Relaxed structures from a DFT study of interstitial H in amorphous In-Zn oxide (In:Zn = 2:1)

They can include metastable forms and reference structures, such as a clean host or a free molecule. Learned potentials proposed many of the starting structures, and made any amorphous part.

A periodic cell (HIn48O96Zn24, charge -1), relaxed in r2SCAN:
169
Lattice="13.0218 0 0 0 13.0218 0 0 0 13.0218" pbc="T T T"
O 3.671 4.828 0.19
O 2.693 1.107 0.325
In -0.001 7.564 0.273
O 2.224 7.704 0.413
O 5.109 2.041 0.59
O 10.913 8.036 0.582
O 2.556 11.007 0.634
Zn 12.818 4.642 0.813
Zn 9.859 6.349 0.842
Zn 3.277 9.3 0.939
O 0.364 12.875 0.946
In 6.974 2.772 0.987
In 5.838 5.923 1.011
Zn 7.271 8.739 0.971
O 6.449 12.291 1.036
In 3.243 3.008 1.083
O 10.838 4.342 1.098
O 0.999 3.223 1.241
O 5.234 9.372 1.27
O 10.189 0.07 1.438
In 8.457 11.751 1.368
O 7.752 6.894 1.486
O 11.662 10.415 1.479
O 0.389 6.283 1.912
In 2.392 12.654 1.871
O 8.58 9.757 2.099
In 2.427 6.793 2.353
In 12.078 12.181 2.399
O 6.223 4.308 2.469
In 10.63 8.891 2.521
O 4.52 6.655 2.607
O 7.467 1.749 2.764
O 10.42 6.514 2.811
O 3.081 3.934 2.947
O 2.719 8.903 2.91
Zn 9.376 0.854 3.143
In 10.483 4.266 3.147
In 5.932 12.73 3.091
O 3.843 0.11 3.217
In 4.89 8.819 3.286
O 1.058 11.716 3.332
O 8.084 12.282 3.402
In 8.455 6.835 3.648
O 12.416 8.621 3.712
O 1.024 1.427 3.8
In 1.291 3.487 3.85
In 4.686 4.844 3.813
In 12.619 6.545 3.876
O 5.783 10.672 3.868
O 10.352 2.368 4
O 12.413 4.436 4.02
O 6.864 8.13 3.985
O 11.162 12.916 4.03
O 8.654 4.793 4.05
In 1.148 9.822 4.104
In 7.306 3.229 4.211
In 7.929 10.158 4.225
O 1.752 6.372 4.275
Zn 12.224 1.477 4.425
O 9.618 8.686 4.388
Zn 2.336 0.065 4.647
O 5.417 3.377 5.265
O 5.869 12.927 5.293
O 4.351 8.764 5.405
O 4.784 6.097 5.471
O 9.018 11.326 5.644
Zn 10.928 11.858 5.648
O 8.056 1.992 5.739
O 11.545 6.533 5.747
O 12.367 10.589 5.726
O 1.551 4.093 5.831
In 2.824 7.278 5.818
In 11.307 8.723 5.82
In 4.846 10.936 5.818
Zn 7.8 12.991 5.766
Zn 4.96 1.506 5.927
O 1.401 8.785 5.876
O 2.755 11.471 5.877
In 6.206 7.787 5.972
O 3.063 1.187 6.124
In 10.123 2.316 6.217
O 12.302 2.399 6.189
O 7.896 6.57 6.376
In 12.581 4.593 6.474
O 6.746 9.825 6.46
Zn 9.803 6.283 6.724
O 10.745 0.331 6.847
Zn 2.111 2.643 6.907
O 10.454 4.345 6.936
In 4.835 4.725 7.035
In 0.98 10.372 7.195
O 9.687 8.792 7.346
H 12.254 8.47 7.412
Zn 12.69 0.948 7.457
In 8.458 10.544 7.529
Zn 2.832 12.777 7.461
Zn 7.346 2.58 7.575
O 3.13 6.208 7.623
O 7.902 12.687 7.737
O 5.756 1.511 7.756
O 0.89 12.439 7.841
O 4.802 11.168 8.009
O 3.629 3.424 8.075
O 6.602 4.388 8.083
O 5.658 7.584 8.053
O 9.157 2.247 8.218
O 0.332 5.195 8.32
O 1.141 2.178 8.531
In 7.353 6.33 8.463
Zn 5.802 9.502 8.525
In 9.761 0.203 8.748
O 2.387 9.414 8.652
O 9.458 6.198 8.847
In 6.116 12.676 8.853
In 9.741 4.107 8.955
In 10.948 9.119 8.963
O 12.674 10.313 8.989
In 2.262 4.678 9.088
In 3.618 7.588 9.099
O 9.851 11.066 9.099
O 3.577 0.076 9.245
Zn 4.828 2.257 9.238
O 11.744 0.842 9.303
O 7.079 10.679 9.352
In 13.013 12.236 9.844
Zn 2.385 1.457 9.92
In 3.567 10.975 9.927
O 12.13 7.691 9.997
In 12.734 2.528 10.144
In 0.842 8.972 10.161
O 4.645 9.054 10.205
O 11.292 4.069 10.325
O 3.965 5.463 10.256
In 12.734 5.729 10.279
O 1.924 7.179 10.441
O 6.194 1.045 10.495
O 7.347 6.917 10.489
O 8.479 3.647 10.573
O 9.063 0.27 10.743
O 1.111 4.041 10.732
Zn 9.43 7.109 10.71
O 1.627 11.044 10.732
In 8.467 10.694 10.838
O 3.861 2.447 10.911
O 9.831 8.993 10.867
O 0.912 0.89 11.035
Zn 7.889 1.82 11.022
Zn 6.086 8.225 11.308
Zn 7.608 5.199 11.409
Zn 4.676 4.111 11.574
O 4.67 11.769 11.59
O 11.93 11.79 11.701
In 4.639 0.756 12.049
In 3.172 6.48 11.999
O 9.424 5.736 12.102
O 11.631 2.038 12.196
In 10.132 3.667 12.21
O 0.06 9.305 12.194
O 7.09 9.642 12.232
In 10.429 0.259 12.34
O 12.656 5.825 12.336
O 5.085 7.143 12.535
In 10.999 9.878 12.474
O 6.378 4.385 12.6
In 0.797 11.243 12.637
O 9.398 11.284 12.583
O 8.648 2.227 12.875
In 0.598 1.658 12.965
Zn 5.634 10.847 12.984

A periodic cell (HIn48O96Zn24, charge -1), relaxed in HSE06:
169
Lattice="13.0218 0 0 0 13.0218 0 0 0 13.0218" pbc="T T T"
O 3.639 4.826 0.196
O 2.683 1.107 0.344
In 0.043 7.576 0.264
O 2.233 7.713 0.428
O 5.095 2.056 0.564
O 10.97 8.041 0.582
O 2.532 11.002 0.635
Zn 12.847 4.658 0.817
Zn 10.03 6.304 0.798
O 0.353 12.863 0.931
In 6.94 2.799 1.002
In 5.796 5.928 1.015
Zn 7.246 8.752 0.971
Zn 3.287 9.315 0.963
In 3.231 3.006 1.091
O 10.864 4.332 1.097
O 6.471 12.27 1.054
O 1.008 3.218 1.209
O 5.232 9.396 1.304
O 10.187 0.065 1.4
In 8.479 11.744 1.353
O 7.663 6.91 1.482
O 11.623 10.42 1.486
O 0.404 6.308 1.918
In 2.381 12.641 1.863
O 8.59 9.754 2.085
In 2.422 6.84 2.376
In 12.08 12.173 2.387
O 6.198 4.32 2.478
In 10.653 8.873 2.518
O 4.498 6.649 2.623
O 7.503 1.801 2.757
O 10.407 6.516 2.777
O 2.738 8.919 2.932
O 3.089 3.87 2.98
Zn 9.373 0.884 3.096
In 10.489 4.273 3.148
In 5.936 12.668 3.095
O 3.854 0.063 3.184
In 4.912 8.809 3.308
O 1.043 11.696 3.304
O 8.091 12.286 3.375
In 8.427 6.832 3.534
O 12.434 8.603 3.709
O 1.024 1.426 3.81
In 4.669 4.834 3.821
In 1.291 3.471 3.873
In 12.648 6.538 3.893
O 5.824 10.644 3.908
O 10.354 2.384 3.999
O 12.427 4.442 3.978
O 8.651 4.816 4.023
O 6.886 8.125 4.02
O 11.162 12.919 4
In 1.145 9.827 4.102
In 7.316 3.247 4.212
In 7.965 10.152 4.186
O 1.767 6.395 4.29
Zn 12.216 1.477 4.423
O 9.634 8.684 4.362
Zn 2.39 0.081 4.64
O 5.437 3.387 5.267
O 5.871 12.924 5.276
O 4.379 8.752 5.412
O 4.774 6.084 5.476
O 8.988 11.308 5.635
Zn 10.905 11.864 5.622
O 8.062 2.009 5.736
O 11.541 6.516 5.736
O 12.34 10.578 5.72
O 1.511 4.092 5.837
In 2.839 7.3 5.825
In 11.296 8.712 5.814
In 4.865 10.927 5.841
Zn 7.792 12.997 5.769
Zn 4.972 1.509 5.926
O 1.439 8.824 5.869
O 2.807 11.493 5.858
In 6.224 7.779 5.999
O 3.072 1.21 6.129
In 10.12 2.312 6.221
O 12.282 2.399 6.187
O 7.875 6.56 6.446
In 12.569 4.59 6.497
O 6.718 9.805 6.549
Zn 9.781 6.252 6.717
O 10.731 0.326 6.845
Zn 2.105 2.654 6.921
O 10.457 4.335 6.951
In 4.831 4.736 7.039
In 0.936 10.354 7.201
O 9.709 8.815 7.348
H 12.281 8.473 7.385
Zn 2.826 12.772 7.448
Zn 12.678 0.942 7.46
In 8.463 10.546 7.531
Zn 7.345 2.59 7.572
O 3.122 6.241 7.628
O 7.916 12.682 7.738
O 5.767 1.497 7.758
O 0.881 12.411 7.823
O 4.807 11.205 8.031
O 3.609 3.455 8.076
O 6.573 4.383 8.096
O 5.646 7.566 8.072
O 9.162 2.25 8.214
O 0.332 5.202 8.326
O 1.109 2.157 8.522
In 7.33 6.309 8.496
Zn 5.809 9.514 8.518
O 2.372 9.428 8.65
In 9.763 0.2 8.753
O 9.438 6.172 8.862
In 6.147 12.675 8.858
In 9.74 4.096 8.967
In 10.953 9.115 8.966
O 12.664 10.309 8.999
In 2.262 4.717 9.094
In 3.61 7.618 9.098
O 9.837 11.058 9.111
O 3.544 0.09 9.243
Zn 4.798 2.232 9.211
O 11.749 0.822 9.305
O 7.09 10.69 9.366
In 0.001 12.233 9.83
Zn 2.359 1.468 9.921
In 3.568 10.998 9.922
O 12.156 7.684 9.964
In 12.728 2.518 10.143
In 0.843 8.976 10.154
O 4.643 9.077 10.187
O 11.29 4.052 10.328
O 3.941 5.469 10.272
In 12.714 5.717 10.278
O 6.199 1.02 10.498
O 7.339 6.9 10.508
O 1.953 7.219 10.46
O 8.479 3.646 10.574
O 9.109 0.322 10.746
O 1.096 4.041 10.703
Zn 9.41 7.088 10.708
O 1.627 11.054 10.718
In 8.471 10.63 10.838
O 3.862 2.439 10.896
O 9.854 8.969 10.873
O 0.893 0.896 11.042
Zn 7.887 1.818 11.044
Zn 6.061 8.213 11.305
Zn 7.619 5.182 11.445
Zn 4.646 4.11 11.585
O 4.633 11.787 11.609
O 11.944 11.775 11.691
In 4.63 0.77 12.032
In 3.168 6.487 12.009
O 9.443 5.714 12.108
O 11.626 2.028 12.201
In 10.123 3.636 12.218
O 0.068 9.313 12.188
O 7.073 9.636 12.223
In 10.465 0.228 12.315
O 12.676 5.846 12.334
In 11.014 9.876 12.477
O 6.347 4.407 12.613
O 5.053 7.162 12.554
In 0.808 11.249 12.614
O 9.401 11.265 12.557
O 8.604 2.283 12.894
In 0.593 1.648 12.97
Zn 5.641 10.863 12.976

A periodic cell (HIn48O96Zn24, charge -1), relaxed in r2SCAN:
169
Lattice="13.0218 0 0 0 13.0218 0 0 0 13.0218" pbc="T T T"
O 3.69 4.851 0.216
In 0.027 7.603 0.247
O 2.725 1.097 0.328
O 2.22 7.728 0.387
O 5.164 2.049 0.638
O 10.944 8.063 0.59
O 2.52 11.002 0.595
Zn 12.875 4.647 0.729
Zn 10.113 6.276 0.771
Zn 3.277 9.319 0.919
O 0.356 12.873 0.92
In 7.045 2.803 0.964
In 5.811 5.938 1.004
Zn 7.247 8.802 0.962
In 3.273 3.003 1.077
O 10.902 4.278 1.068
O 6.45 12.304 1.066
O 1.048 3.237 1.185
O 5.215 9.416 1.275
O 7.663 6.958 1.445
In 8.46 11.793 1.424
O 10.208 0.065 1.459
O 11.676 10.419 1.477
O 0.409 6.283 1.862
In 2.364 12.634 1.852
O 8.558 9.799 2.141
In 2.434 6.811 2.321
In 12.095 12.183 2.403
O 6.327 4.394 2.534
In 10.633 8.912 2.524
O 4.505 6.649 2.613
O 7.782 1.991 2.714
O 10.426 6.461 2.74
O 2.689 8.909 2.905
O 3.161 3.839 2.976
Zn 9.438 0.914 3.128
In 10.535 4.251 3.117
In 5.846 12.624 3.103
O 3.805 0.074 3.21
In 4.86 8.796 3.281
O 1.057 11.701 3.324
In 8.42 6.876 3.458
O 8.021 12.371 3.479
O 12.397 8.584 3.721
O 1.046 1.414 3.772
In 4.711 4.846 3.831
In 12.674 6.512 3.84
In 1.346 3.471 3.854
O 5.746 10.637 3.864
O 10.434 2.394 4.026
O 12.473 4.405 3.965
O 6.821 8.102 3.982
O 11.171 12.911 4.043
In 1.111 9.806 4.129
In 7.383 3.319 4.232
O 1.795 6.33 4.24
O 8.792 4.922 4.28
In 7.902 10.121 4.267
Zn 12.262 1.472 4.421
O 9.592 8.618 4.369
Zn 2.327 0.059 4.642
O 5.481 3.399 5.279
O 5.83 12.918 5.291
O 4.309 8.751 5.409
O 4.814 6.097 5.491
Zn 10.976 11.799 5.645
Zn 7.804 12.998 5.646
O 8.084 2.007 5.717
O 11.593 6.453 5.686
O 12.473 10.571 5.674
O 9.073 11.243 5.66
O 1.593 4.089 5.83
In 2.81 7.242 5.825
In 11.351 8.667 5.843
In 4.825 10.911 5.829
Zn 4.987 1.538 5.917
O 1.313 8.69 5.911
O 2.73 11.451 5.883
Zn 9.675 5.833 6.044
In 6.185 7.79 5.976
O 3.085 1.189 6.111
In 10.159 2.252 6.217
O 12.351 2.381 6.196
O 6.743 9.862 6.349
O 8.038 6.779 6.42
In 12.619 4.568 6.469
O 10.778 0.289 6.834
Zn 2.17 2.66 6.925
O 10.463 4.279 6.893
In 4.909 4.758 7.088
In 1.071 10.406 7.157
H 8.755 8.129 7.329
Zn 12.735 0.949 7.455
In 8.32 10.683 7.55
Zn 2.857 12.804 7.457
Zn 7.376 2.609 7.553
O 3.158 6.204 7.638
O 7.863 12.771 7.668
O 5.759 1.589 7.76
O 0.927 12.456 7.851
O 6.751 4.496 8.01
O 4.806 11.146 7.995
O 3.671 3.458 8.098
O 5.692 7.625 8.062
O 9.181 2.244 8.215
O 8.72 8.654 8.162
O 0.35 5.177 8.308
In 7.491 6.475 8.507
O 1.198 2.197 8.552
O 2.411 9.418 8.627
Zn 5.838 9.517 8.611
In 9.769 0.208 8.72
In 10.836 9.066 8.818
O 12.643 10.254 8.845
In 6.066 12.738 8.829
In 9.721 4.128 8.936
O 9.508 6.165 9.037
O 9.841 11.065 9.013
In 2.266 4.682 9.113
In 3.635 7.608 9.09
O 3.635 0.083 9.23
O 11.76 0.836 9.276
Zn 4.834 2.293 9.276
O 7.016 10.83 9.409
O 12.136 7.682 9.788
In 12.965 12.184 9.789
Zn 2.407 1.423 9.937
In 3.568 10.979 9.929
In 12.758 2.511 10.14
In 0.806 8.958 10.079
In 12.669 5.724 10.236
O 4.644 9.067 10.228
O 11.295 4.024 10.293
O 3.978 5.454 10.273
O 1.93 7.189 10.417
O 6.176 1.08 10.5
O 8.477 3.618 10.578
O 7.329 6.925 10.568
O 9.052 0.208 10.707
O 1.595 11.037 10.665
O 1.084 4.075 10.755
Zn 9.422 7.141 10.783
In 8.488 10.733 10.825
O 9.87 9.028 10.86
O 0.923 0.855 11.025
Zn 7.9 1.789 10.989
O 3.849 2.457 10.951
Zn 6.083 8.233 11.344
Zn 7.625 5.186 11.396
Zn 4.69 4.122 11.591
O 4.633 11.792 11.612
O 11.905 11.792 11.662
In 3.167 6.488 11.982
In 4.657 0.775 12.085
O 9.431 5.698 12.132
O 0.041 9.309 12.119
O 11.646 2.011 12.177
In 10.142 3.629 12.171
O 7.087 9.682 12.22
In 10.398 0.271 12.345
O 12.553 5.884 12.305
In 10.993 9.902 12.466
O 6.395 4.391 12.62
O 5.043 7.183 12.56
In 0.783 11.257 12.578
O 9.379 11.302 12.617
O 8.692 2.145 12.829
In 0.621 1.653 12.944
Zn 5.638 10.875 12.969

A periodic cell (HIn48O96Zn24, charge -1), relaxed in HSE06:
169
Lattice="13.0218 0 0 0 13.0218 0 0 0 13.0218" pbc="T T T"
O 3.672 4.851 0.218
In 0.063 7.61 0.229
O 2.716 1.097 0.347
O 2.233 7.734 0.4
O 5.152 2.062 0.605
O 10.991 8.065 0.593
O 2.499 11.002 0.595
Zn 12.89 4.66 0.75
Zn 10.225 6.252 0.73
Zn 3.277 9.337 0.948
O 0.347 12.862 0.911
In 7.017 2.827 0.963
In 5.78 5.942 1.011
Zn 7.224 8.818 0.973
In 3.26 3.004 1.078
O 1.058 3.232 1.144
O 10.918 4.262 1.06
O 6.476 12.277 1.095
O 5.208 9.44 1.311
O 10.202 0.063 1.428
In 8.484 11.787 1.426
O 7.594 6.974 1.461
O 11.62 10.421 1.496
In 2.354 12.622 1.847
O 0.423 6.317 1.864
O 8.559 9.806 2.146
In 2.427 6.855 2.341
In 12.095 12.173 2.392
O 6.291 4.404 2.54
In 10.651 8.879 2.527
O 4.484 6.648 2.624
O 7.831 2.08 2.691
O 10.408 6.446 2.71
O 2.699 8.925 2.93
O 3.159 3.798 2.994
Zn 9.442 0.947 3.091
In 10.537 4.255 3.108
In 5.848 12.562 3.111
O 3.813 0.013 3.19
In 4.875 8.786 3.302
O 1.045 11.679 3.297
In 8.412 6.867 3.416
O 8.026 12.405 3.475
O 12.4 8.558 3.733
O 1.049 1.411 3.788
In 4.689 4.841 3.833
In 12.7 6.494 3.85
In 1.347 3.454 3.875
O 12.494 4.399 3.877
O 5.792 10.606 3.909
O 10.438 2.411 4.027
O 6.835 8.091 4.013
O 11.18 12.913 4.017
In 1.085 9.807 4.133
In 7.38 3.34 4.229
O 8.786 4.937 4.267
O 1.81 6.348 4.252
O 9.597 8.587 4.341
In 7.926 10.09 4.252
Zn 12.255 1.475 4.423
Zn 2.368 0.066 4.641
O 5.487 3.405 5.273
O 5.82 12.907 5.28
O 4.331 8.742 5.415
O 4.803 6.086 5.493
O 9.064 11.196 5.645
Zn 10.972 11.8 5.623
Zn 7.796 12.996 5.627
O 8.084 2.021 5.703
O 11.61 6.409 5.669
O 12.476 10.561 5.664
O 1.547 4.088 5.834
In 2.821 7.262 5.828
Zn 4.993 1.536 5.914
In 11.338 8.649 5.865
O 1.349 8.72 5.907
In 4.837 10.905 5.855
O 2.761 11.464 5.894
Zn 9.667 5.829 6.045
In 6.196 7.779 5.995
O 3.087 1.209 6.116
In 10.149 2.255 6.214
O 12.327 2.389 6.198
O 6.71 9.847 6.438
In 12.601 4.567 6.502
O 8.037 6.781 6.457
O 10.763 0.289 6.821
Zn 2.159 2.673 6.937
O 10.453 4.273 6.907
In 4.896 4.771 7.092
In 1.064 10.411 7.153
H 8.75 8.114 7.379
Zn 12.72 0.953 7.459
Zn 7.37 2.62 7.537
In 8.346 10.671 7.549
Zn 2.851 12.815 7.459
O 3.155 6.239 7.643
O 7.883 12.753 7.648
O 5.769 1.573 7.757
O 0.916 12.445 7.84
O 6.725 4.499 8.002
O 4.812 11.19 8.019
O 3.651 3.486 8.099
O 5.687 7.603 8.067
O 9.177 2.242 8.205
O 8.717 8.655 8.197
O 0.352 5.195 8.316
O 1.164 2.185 8.544
In 7.475 6.456 8.52
O 2.408 9.44 8.625
Zn 5.861 9.532 8.575
In 9.771 0.203 8.713
In 10.857 9.053 8.796
In 6.111 12.736 8.825
In 9.716 4.112 8.946
O 12.652 10.249 8.851
O 9.485 6.138 9.04
O 9.85 11.061 9.013
In 2.266 4.72 9.123
In 3.631 7.647 9.083
O 3.607 0.108 9.238
Zn 4.797 2.25 9.248
O 11.761 0.819 9.276
O 7.042 10.84 9.415
O 12.158 7.676 9.789
In 12.966 12.176 9.775
Zn 2.374 1.437 9.942
In 3.58 11.002 9.927
In 12.746 2.503 10.142
In 0.811 8.966 10.077
In 12.647 5.712 10.238
O 4.661 9.092 10.196
O 11.29 4.01 10.294
O 3.954 5.459 10.289
O 1.971 7.243 10.437
O 6.177 1.056 10.493
O 8.474 3.614 10.574
O 7.324 6.911 10.571
O 9.087 0.238 10.701
O 1.066 4.076 10.724
O 1.603 11.053 10.651
Zn 9.406 7.134 10.771
In 8.504 10.683 10.819
O 3.849 2.452 10.938
O 9.896 9.018 10.866
O 0.9 0.865 11.035
Zn 7.898 1.782 10.998
Zn 6.073 8.227 11.334
Zn 7.637 5.177 11.418
Zn 4.667 4.122 11.6
O 4.608 11.808 11.631
O 11.918 11.781 11.656
In 3.178 6.504 11.991
In 4.641 0.788 12.064
O 9.449 5.685 12.13
O 0.053 9.323 12.123
O 11.633 1.998 12.179
In 10.129 3.607 12.176
O 7.08 9.676 12.218
In 10.42 0.242 12.321
O 12.574 5.895 12.307
In 11.005 9.899 12.473
O 6.377 4.413 12.63
O 5.034 7.199 12.573
In 0.797 11.269 12.551
O 9.381 11.288 12.598
O 8.653 2.184 12.833
In 0.61 1.642 12.95
Zn 5.653 10.889 12.963

A periodic cell (HIn48O96Zn24, charge -1), relaxed in r2SCAN:
169
Lattice="13.0218 0 0 0 13.0218 0 0 0 13.0218" pbc="T T T"
O 3.605 4.834 0.236
In 13.002 7.604 0.33
O 2.683 1.083 0.355
O 2.18 7.707 0.418
O 10.893 8.022 0.607
O 2.493 10.957 0.623
O 5.09 2.046 0.671
Zn 12.812 4.647 0.796
Zn 9.847 6.324 0.879
Zn 3.273 9.279 0.919
O 0.342 12.839 0.933
In 6.954 2.798 1.039
In 5.817 5.93 1.041
Zn 7.246 8.721 1.005
O 6.429 12.294 1.011
In 3.215 2.994 1.119
O 10.86 4.315 1.108
O 0.992 3.224 1.235
O 5.215 9.374 1.258
In 8.43 11.724 1.312
O 10.176 13.02 1.418
O 7.725 6.883 1.526
O 11.718 10.364 1.456
O 0.378 6.268 1.917
In 2.365 12.6 1.873
O 8.575 9.755 2.086
In 2.429 6.773 2.348
In 12.076 12.14 2.399
In 10.605 8.887 2.532
O 6.302 4.355 2.553
O 4.506 6.635 2.636
O 7.461 1.755 2.809
O 10.378 6.491 2.836
O 2.67 8.886 2.91
O 3.119 3.873 3.006
Zn 9.366 0.815 3.131
In 10.508 4.244 3.147
In 5.919 12.756 3.08
O 3.817 0.095 3.207
In 4.836 8.853 3.28
O 1.035 11.678 3.328
O 8.071 12.257 3.388
In 8.402 6.872 3.663
O 12.37 8.59 3.738
O 1.03 1.405 3.808
O 5.713 10.716 3.83
In 1.307 3.464 3.881
In 4.696 4.839 3.873
In 12.65 6.524 3.9
O 6.801 8.175 3.947
O 10.356 2.335 3.979
O 12.428 4.41 4.035
O 11.147 12.867 4.034
In 1.096 9.79 4.137
In 7.88 10.187 4.239
In 7.351 3.253 4.251
O 8.767 4.832 4.274
O 1.774 6.333 4.275
Zn 12.223 1.43 4.409
O 9.578 8.71 4.393
Zn 2.357 0.084 4.652
O 5.482 3.424 5.327
O 5.863 12.963 5.292
O 4.285 8.788 5.391
O 4.808 6.123 5.509
O 12.422 10.559 5.712
O 9.016 11.294 5.707
Zn 10.931 11.802 5.669
O 8.072 1.993 5.759
O 11.592 6.499 5.761
In 2.82 7.259 5.832
In 4.822 10.965 5.804
Zn 7.788 13.009 5.775
O 1.571 4.071 5.861
In 6.163 7.846 5.949
O 1.307 8.694 5.928
In 11.247 8.703 5.858
O 2.712 11.467 5.874
Zn 5.017 1.563 5.974
O 3.12 1.178 6.146
Zn 9.695 5.841 6.119
In 10.141 2.246 6.22
O 12.326 2.352 6.178
O 8.031 6.78 6.202
O 6.708 9.906 6.321
In 12.61 4.533 6.492
O 10.751 0.288 6.856
Zn 2.215 2.655 6.938
O 10.479 4.272 6.906
In 4.999 4.84 7.156
In 1.048 10.406 7.159
Zn 12.724 0.933 7.452
Zn 2.873 12.777 7.478
Zn 7.377 2.7 7.589
O 3.15 6.213 7.649
In 8.271 10.638 7.584
O 5.792 1.624 7.817
O 7.846 12.742 7.751
O 0.924 12.439 7.872
O 6.884 4.625 7.985
O 5.68 7.649 8.027
O 4.78 11.179 7.988
O 3.72 3.491 8.091
O 9.184 2.267 8.213
O 0.339 5.246 8.324
In 7.665 6.764 8.396
O 8.498 8.769 8.532
O 1.191 2.222 8.551
H 12.551 7.16 8.561
O 2.414 9.424 8.625
Zn 5.835 9.539 8.621
In 10.692 9.095 8.719
In 9.738 0.223 8.759
O 12.611 10.2 8.886
In 6.056 12.764 8.901
In 9.679 4.143 8.96
O 9.608 6.194 9.007
In 2.269 4.662 9.087
In 3.64 7.594 9.105
O 9.806 11.094 9.085
O 3.626 0.103 9.259
O 11.772 0.797 9.267
Zn 4.811 2.294 9.313
O 12.258 7.527 9.419
O 6.905 10.893 9.516
In 12.956 12.149 9.8
In 3.581 10.982 9.936
Zn 2.377 1.431 9.958
In 0.854 8.99 10.086
In 12.718 2.452 10.168
O 4.632 9.045 10.241
O 11.274 3.995 10.319
O 3.933 5.457 10.29
In 12.719 5.588 10.335
O 1.895 7.194 10.43
O 7.33 6.886 10.529
O 6.15 1.107 10.573
O 8.465 3.629 10.606
O 9.148 0.447 10.739
O 1.102 4.004 10.745
In 8.456 10.392 10.748
O 1.6 11.024 10.69
Zn 9.392 7.066 10.803
O 10.048 8.889 10.849
O 0.9 0.836 11.043
O 3.812 2.451 10.975
Zn 7.858 1.832 11.089
Zn 6.051 8.135 11.328
Zn 7.549 5.161 11.367
Zn 4.633 4.114 11.631
O 4.597 11.772 11.643
O 11.922 11.757 11.681
In 3.116 6.472 12.007
In 4.628 0.759 12.121
O 0.005 9.233 12.071
O 11.635 2.016 12.217
In 10.097 3.629 12.226
O 9.372 5.682 12.178
O 7.086 9.55 12.234
In 10.432 0.221 12.326
O 12.598 5.891 12.333
In 10.977 9.883 12.483
O 9.337 11.244 12.48
O 6.336 4.393 12.638
O 5.012 7.138 12.582
In 0.765 11.202 12.606
O 8.616 2.24 12.949
Zn 5.65 10.825 12.946
In 0.597 1.63 12.977
